Relaxed crystal structures

DyPd4P2 (P42/mnm), relaxed in r2SCAN:
{"group": "P4_2/mnm", "cell": {"a": 7.675, "c": 3.78}, "sites": [["Dy", "2a", 0, 0, 0], ["Pd", "8i", 0.1791, 0.5731, 0], ["P", "4f", 0.2763, 0.2763, 0]]}

HoFe4P2 (P42/mnm), relaxed in r2SCAN:
{"group": "P4_2/mnm", "cell": {"a": 7.313, "c": 3.595}, "sites": [["Ho", "2a", 0, 0, 0], ["Fe", "8i", 0.1589, 0.5842, 0], ["P", "4f", 0.2859, 0.2859, 0]]}

ErCu4P2 (P42/mnm), relaxed in r2SCAN:
{"group": "P4_2/mnm", "cell": {"a": 7.172, "c": 3.76}, "sites": [["Er", "2a", 0, 0, 0], ["Cu", "8i", 0.1647, 0.5843, 0], ["P", "4f", 0.2877, 0.2877, 0]]}

HfNi4P2 (P42/mnm), relaxed in r2SCAN:
{"group": "P4_2/mnm", "cell": {"a": 6.874, "c": 3.53}, "sites": [["Hf", "2a", 0, 0, 0], ["Ni", "8i", 0.1672, 0.5833, 0], ["P", "4f", 0.2805, 0.2805, 0]]}

CaPd4P2 (P42/mnm), relaxed in r2SCAN:
{"group": "P4_2/mnm", "cell": {"a": 7.776, "c": 3.715}, "sites": [["Ca", "2a", 0, 0, 0], ["Pd", "8i", 0.1781, 0.5743, 0], ["P", "4f", 0.2723, 0.2723, 0]]}

SmCu4P2 (P42/mnm), relaxed in r2SCAN:
{"group": "P4_2/mnm", "cell": {"a": 7.266, "c": 3.807}, "sites": [["Sm", "2a", 0, 0, 0], ["Cu", "8i", 0.1635, 0.5833, 0], ["P", "4f", 0.2854, 0.2854, 0]]}

YbNi4P2 (P42/mnm), relaxed in r2SCAN:
{"group": "P4_2/mnm", "cell": {"a": 7.039, "c": 3.541}, "sites": [["Yb", "2a", 0, 0, 0], ["Ni", "8i", 0.1644, 0.5831, 0], ["P", "4f", 0.2784, 0.2784, 0]]}
